Relaxed structures from a DFT study of these cases:
- tetraisopropoxohafnium adsorbed on bare Ru(0001)
- the reaction Hf(OiPr)4 → Hf(OiPr)3* + OiPr* (Hf(OiPr)4 = tetraisopropoxohafnium) on bare Ru(0001)
- the reaction Hf(OiPr)4 → C12H27HfO4* + H* (by C-H scission; Hf(OiPr)4 = tetraisopropoxohafnium) on bare Ru(0001)

They can include metastable forms and reference structures, such as a clean host or a free molecule. Learned potentials proposed many of the starting structures, and made any amorphous part.

A slab (C12H28HfO4Ru100), relaxed in r2SCAN+rVV10 with the first 50 atoms held:
145
Lattice="13.485 0 0 -6.7425 11.6784 0 0 0 30" pbc="T T F"
Ru 0 1.557 6
Ru 2.697 1.557 6
Ru 5.394 1.557 6
Ru 8.091 1.557 6
Ru 10.788 1.557 6
Ru -1.348 3.893 6
Ru 1.348 3.893 6
Ru 4.045 3.893 6
Ru 6.742 3.893 6
Ru 9.44 3.893 6
Ru -2.697 6.228 6
Ru 0 6.228 6
Ru 2.697 6.228 6
Ru 5.394 6.228 6
Ru 8.091 6.228 6
Ru -4.045 8.564 6
Ru -1.348 8.564 6
Ru 1.348 8.564 6
Ru 4.045 8.564 6
Ru 6.742 8.564 6
Ru -5.394 10.9 6
Ru -2.697 10.9 6
Ru 0 10.9 6
Ru 2.697 10.9 6
Ru 5.394 10.9 6
Ru 1.348 0.779 8.126
Ru 4.045 0.779 8.126
Ru 6.742 0.779 8.126
Ru 9.44 0.779 8.126
Ru 12.136 0.779 8.126
Ru 0 3.114 8.126
Ru 2.697 3.114 8.126
Ru 5.394 3.114 8.126
Ru 8.091 3.114 8.126
Ru 10.788 3.114 8.126
Ru -1.348 5.45 8.126
Ru 1.348 5.45 8.126
Ru 4.045 5.45 8.126
Ru 6.742 5.45 8.126
Ru 9.44 5.45 8.126
Ru -2.697 7.786 8.126
Ru 0 7.786 8.126
Ru 2.697 7.786 8.126
Ru 5.394 7.786 8.126
Ru 8.091 7.786 8.126
Ru -4.045 10.121 8.126
Ru -1.348 10.121 8.126
Ru 1.348 10.121 8.126
Ru 4.045 10.121 8.126
Ru 6.742 10.121 8.126
Ru 0.011 1.56 10.22
Ru 2.696 1.556 10.241
Ru 5.4 1.553 10.241
Ru 10.779 1.557 10.22
Ru 4.045 3.897 10.237
Ru -4.047 8.562 10.248
Ru 1.345 8.559 10.243
Ru 8.086 1.56 10.252
Ru -1.35 3.89 10.25
Ru 1.343 3.898 10.258
Ru 6.747 3.896 10.258
Ru 9.439 3.895 10.256
Ru -2.698 6.227 10.251
Ru 0 6.231 10.256
Ru 2.692 6.225 10.257
Ru 5.395 6.229 10.26
Ru 8.093 6.23 10.262
Ru -1.346 8.562 10.255
Ru 4.048 8.568 10.258
Ru 6.739 8.565 10.251
Ru -5.394 10.902 10.264
Ru -2.695 10.892 10.263
Ru -0.004 10.898 10.259
Ru 2.702 10.901 10.258
Ru 5.39 10.897 10.269
Ru 1.322 0.785 12.294
Ru 4.043 0.794 12.32
Ru 6.78 0.763 12.299
Ru 9.426 0.812 12.294
Ru 12.139 0.84 12.299
Ru -0.009 3.11 12.303
Ru 2.712 3.104 12.316
Ru 5.379 3.103 12.32
Ru 8.096 3.114 12.304
Ru 10.787 3.109 12.308
Ru -1.35 5.447 12.303
Ru 1.34 5.448 12.306
Ru 6.743 5.45 12.302
Ru 9.447 5.444 12.306
Ru 4.043 5.49 12.299
Ru 2.687 7.747 12.294
Ru 5.386 7.738 12.295
Ru -2.692 7.782 12.306
Ru -0.007 7.78 12.307
Ru 8.099 7.755 12.304
Ru -4.014 10.123 12.29
Ru -1.351 10.115 12.307
Ru 1.319 10.125 12.299
Ru 3.978 10.093 12.365
Ru 6.806 10.089 12.361
O 4.039 2.345 13.837
H 7.849 8.214 14.535
H 1.742 10.059 14.47
O 6.899 10.032 14.555
O 3.785 10.24 14.593
Hf 5.417 11.384 14.635
H 2.77 7.873 15.057
H 10.452 2.856 15.24
H 2.717 0.633 15.301
C 3.984 2.375 15.276
C 7.509 8.962 15.286
H -4.046 9.906 15.31
C 2.539 10.004 15.252
H 1.846 2.176 15.382
H 3.139 4.347 15.361
H 4.913 4.32 15.36
H -0.581 2.953 15.542
H 4.882 1.843 15.616
H 5.636 7.939 15.56
H 8.982 0.397 15.746
C 2.738 1.64 15.724
C 4.019 3.817 15.737
C 2.531 8.609 15.833
O 12.257 1.066 15.98
C -4.763 9.482 16.02
C 10.881 3.018 16.235
C 6.473 8.298 16.166
H 1.543 8.37 16.231
C -1.198 2.452 16.303
C 2.268 11.106 16.251
H 10.889 4.093 16.425
H 3.271 8.523 16.633
H -4.268 8.669 16.556
H 6.909 7.446 16.692
H -5.051 10.256 16.736
H 1.304 10.944 16.739
H 2.709 1.565 16.813
H 4.019 3.866 16.828
H 6.095 9.006 16.912
H 10.238 2.532 16.974
H 3.047 11.132 17.02
H 0.436 2.199 17.688
C -0.563 2.634 17.669
H -0.485 3.695 17.913
H -1.17 2.143 18.434
